Relaxed structures from a DFT study of Al(CH2CHCH2)I2 adsorbed on Al/Co-terminated CoAl(110)

They can include metastable forms and reference structures, such as a clean host or a free molecule. Learned potentials proposed many of the starting structures, and made any amorphous part.

A slab (Al33C3Co32H5I2), relaxed in rev-vdW-DF2 with the first 32 atoms held:
75
Lattice="9.8332 0 0 -3.2777 9.2708 0 0 0 25" pbc="T T F"
Al 0 0 6
Co 2.458 0 6
Al 4.917 0 6
Co 7.375 0 6
Co -0.819 2.318 6
Al 1.639 2.318 6
Co 4.097 2.318 6
Al 6.555 2.318 6
Al -1.639 4.635 6
Co 0.819 4.635 6
Al 3.278 4.635 6
Co 5.736 4.635 6
Co -2.458 6.953 6
Al 0 6.953 6
Co 2.458 6.953 6
Al 4.917 6.953 6
Co 0.819 1.159 8.007
Al 3.278 1.159 8.007
Co 5.736 1.159 8.007
Al 8.194 1.159 8.007
Al 0 3.477 8.007
Co 2.458 3.477 8.007
Al 4.917 3.477 8.007
Co 7.375 3.477 8.007
Co -0.819 5.794 8.007
Al 1.639 5.794 8.007
Co 4.097 5.794 8.007
Al 6.555 5.794 8.007
Al -1.639 8.112 8.007
Co 0.819 8.112 8.007
Al 3.278 8.112 8.007
Co 5.736 8.112 8.007
Al 0 0 10.038
Co 2.446 0.014 9.992
Al 4.918 0.001 9.996
Co -0.803 2.309 9.994
Al 1.646 2.329 10.026
Co 4.083 2.335 10.015
Al 6.561 2.314 9.995
Co 0.838 4.629 10.012
Co 5.715 4.643 10.015
Al 8.194 4.634 9.997
Co 2.471 6.937 10.011
Al 4.908 6.943 10.027
Al -0.006 6.957 9.991
Co 7.358 6.96 9.993
Co 4.11 9.258 9.995
Al 3.277 4.636 10.083
Co 5.759 1.168 11.916
Co 7.374 3.451 11.916
Co -0.822 5.819 11.91
Co 0.797 8.107 11.907
Co 0.849 1.21 11.979
Co 5.698 8.068 11.98
Al 3.357 1.105 12.066
Al 8.191 1.161 12.098
Al 4.966 3.441 12.1
Al -0.076 3.531 12.068
Co 2.446 3.468 12.14
Al 6.632 5.737 12.066
Al 1.585 5.832 12.091
Co 4.099 5.808 12.142
Al -1.636 8.112 12.081
Al 3.2 8.165 12.07
Al 3.249 4.652 14.037
I 1.521 2.038 14.299
I 5.143 7.16 14.302
H -0.222 6.53 15.421
C 0.483 5.725 15.633
H 0.07 4.716 15.716
H 2.135 7.012 15.679
C 1.797 5.974 15.787
C 2.867 4.955 15.973
H 2.503 4.035 16.451
H 3.737 5.337 16.522

A slab (Al33C3Co32H5I2), relaxed in rev-vdW-DF2 with the first 32 atoms held:
75
Lattice="9.8332 0 0 -3.2777 9.2708 0 0 0 25" pbc="T T F"
Al 0 0 6
Co 2.458 0 6
Al 4.917 0 6
Co 7.375 0 6
Co -0.819 2.318 6
Al 1.639 2.318 6
Co 4.097 2.318 6
Al 6.555 2.318 6
Al -1.639 4.635 6
Co 0.819 4.635 6
Al 3.278 4.635 6
Co 5.736 4.635 6
Co -2.458 6.953 6
Al 0 6.953 6
Co 2.458 6.953 6
Al 4.917 6.953 6
Co 0.819 1.159 8.007
Al 3.278 1.159 8.007
Co 5.736 1.159 8.007
Al 8.194 1.159 8.007
Al 0 3.477 8.007
Co 2.458 3.477 8.007
Al 4.917 3.477 8.007
Co 7.375 3.477 8.007
Co -0.819 5.794 8.007
Al 1.639 5.794 8.007
Co 4.097 5.794 8.007
Al 6.555 5.794 8.007
Al -1.639 8.112 8.007
Co 0.819 8.112 8.007
Al 3.278 8.112 8.007
Co 5.736 8.112 8.007
Al 0.002 0.003 10.019
Al 4.899 0.009 10.04
Co 7.377 0.011 9.983
Al 1.632 2.323 9.99
Co 4.104 2.31 10.014
Al 6.546 2.312 10.012
Co 8.999 2.326 9.995
Al -1.625 4.628 10.045
Co 0.811 4.649 10.002
Al 3.28 4.635 10.035
Co 5.734 4.63 10.013
Co 2.461 6.935 9.994
Al 4.933 6.941 9.998
Co -2.455 6.959 10.01
Al 0.001 6.961 10.018
Co -0.809 9.265 10.014
Co 0.839 1.22 11.928
Co 2.403 3.434 11.936
Al 3.288 8.101 11.873
Al 8.277 1.115 12.028
Co 7.329 3.387 11.996
Al 4.814 3.531 12.037
Al 1.712 5.733 12.047
Al 6.637 5.733 12.005
Co -0.762 5.865 12.009
Co 5.703 8.047 12.019
Al 3.245 1.178 12.132
Co 5.748 1.156 12.083
Al -0.023 3.492 12.134
Co 4.176 5.896 12.124
Co 0.814 8.092 12.08
Al -1.723 8.194 12.058
C 4.496 7.224 13.791
H 5.463 7.872 13.763
Al 2.04 8.98 13.909
C 4.843 5.825 14.014
I 6.525 2.513 14.337
H 5.902 5.623 14.258
I -0.212 6.932 14.354
H 4.186 5.238 14.667
C 3.497 7.887 14.78
H 3.023 7.084 15.366
H 4.082 8.506 15.481

A slab (Al33C3Co32H5I2), relaxed in rev-vdW-DF2 with the first 32 atoms held:
75
Lattice="9.8332 0 0 -3.2777 9.2708 0 0 0 25" pbc="T T F"
Al 0 0 6
Co 2.458 0 6
Al 4.917 0 6
Co 7.375 0 6
Co -0.819 2.318 6
Al 1.639 2.318 6
Co 4.097 2.318 6
Al 6.555 2.318 6
Al -1.639 4.635 6
Co 0.819 4.635 6
Al 3.278 4.635 6
Co 5.736 4.635 6
Co -2.458 6.953 6
Al 0 6.953 6
Co 2.458 6.953 6
Al 4.917 6.953 6
Co 0.819 1.159 8.007
Al 3.278 1.159 8.007
Co 5.736 1.159 8.007
Al 8.194 1.159 8.007
Al 0 3.477 8.007
Co 2.458 3.477 8.007
Al 4.917 3.477 8.007
Co 7.375 3.477 8.007
Co -0.819 5.794 8.007
Al 1.639 5.794 8.007
Co 4.097 5.794 8.007
Al 6.555 5.794 8.007
Al -1.639 8.112 8.007
Co 0.819 8.112 8.007
Al 3.278 8.112 8.007
Co 5.736 8.112 8.007
Al 0.005 0.007 10.044
Co 2.451 0.008 10.006
Co 7.363 0.005 10.007
Co -0.815 2.309 9.969
Al 1.642 2.314 10.016
Co 4.098 2.313 10.027
Al 6.539 2.298 10.01
Co 0.831 4.649 10.005
Al 3.281 4.632 10.042
Co 5.741 4.629 9.979
Al -1.634 4.668 10.003
Co 2.454 6.95 9.993
Al 4.91 6.949 10
Co -2.454 6.954 10.011
Al -0.003 6.952 10.026
Al 1.652 9.263 10.042
Al -0.044 3.501 11.939
Co 7.382 3.485 11.879
Co 4.116 5.828 11.947
Co 0.809 8.076 11.943
Co 5.707 8.07 11.929
Al 3.328 1.095 12.035
Al 8.237 1.151 12.04
Co 2.411 3.413 12.039
Co 0.861 1.24 12.125
Co 5.76 1.195 12.079
Al 4.92 3.529 12.086
Co -0.798 5.804 12.062
Al 1.683 5.774 12.111
Al 6.535 5.769 12.123
Al -1.679 8.124 12.059
Al 3.27 8.109 12.134
C 2.015 1.987 13.675
H 2.262 3.102 13.837
Al 7.989 3.424 14.065
H 2.82 1.401 14.171
C 0.674 1.64 14.165
H 0.593 0.635 14.593
I 5.918 1.528 14.725
I -1.158 6.139 14.697
C -0.157 2.662 14.911
H 0.45 3.562 15.114
H -0.447 2.242 15.889

A slab (Al33C3Co32H5I2), relaxed in rev-vdW-DF2 with the first 32 atoms held:
75
Lattice="9.8332 0 0 -3.2777 9.2708 0 0 0 25" pbc="T T F"
Al 0 0 6
Co 2.458 0 6
Al 4.917 0 6
Co 7.375 0 6
Co -0.819 2.318 6
Al 1.639 2.318 6
Co 4.097 2.318 6
Al 6.555 2.318 6
Al -1.639 4.635 6
Co 0.819 4.635 6
Al 3.278 4.635 6
Co 5.736 4.635 6
Co -2.458 6.953 6
Al 0 6.953 6
Co 2.458 6.953 6
Al 4.917 6.953 6
Co 0.819 1.159 8.007
Al 3.278 1.159 8.007
Co 5.736 1.159 8.007
Al 8.194 1.159 8.007
Al 0 3.477 8.007
Co 2.458 3.477 8.007
Al 4.917 3.477 8.007
Co 7.375 3.477 8.007
Co -0.819 5.794 8.007
Al 1.639 5.794 8.007
Co 4.097 5.794 8.007
Al 6.555 5.794 8.007
Al -1.639 8.112 8.007
Co 0.819 8.112 8.007
Al 3.278 8.112 8.007
Co 5.736 8.112 8.007
Al 0.019 0.042 10.007
Co 2.462 0.011 10.01
Co -0.815 2.317 9.998
Al 1.633 2.314 10.027
Co 4.079 2.32 10.004
Al 6.545 2.317 9.99
Co 0.827 4.626 10.005
Co 5.714 4.644 10.011
Al 8.182 4.647 10.023
Al 0.004 6.949 10.011
Co 2.466 6.943 10.019
Al 4.902 6.936 10.014
Co -2.46 6.962 9.983
Al 1.655 9.264 10.03
Co 4.115 9.266 9.981
Al 3.283 4.622 10.073
Co 5.759 1.218 11.933
Co 7.312 3.444 11.922
Co 5.76 8.147 11.881
Al 3.359 1.088 12.046
Al -0.112 3.521 12.016
Al 1.703 5.729 12.049
Co -0.775 5.834 11.994
Co 0.813 8.038 11.996
Al -1.685 8.136 12.005
Al 8.177 1.166 12.088
Co 2.372 3.384 12.06
Al 4.888 3.478 12.126
Co 4.136 5.846 12.094
Al 6.603 5.794 12.068
Al 3.274 8.181 12.081
Co 0.869 1.219 12.167
C 1.966 2.006 13.728
H 2.201 3.151 13.795
Al 5.988 8.494 14.053
C 0.639 1.685 14.222
I -0.086 7.007 14.238
H 2.779 1.464 14.252
H -0.034 2.543 14.363
I 4.397 6.263 14.758
C 0.357 0.567 15.2
H 1.29 0.098 15.553
H -0.21 0.924 16.072
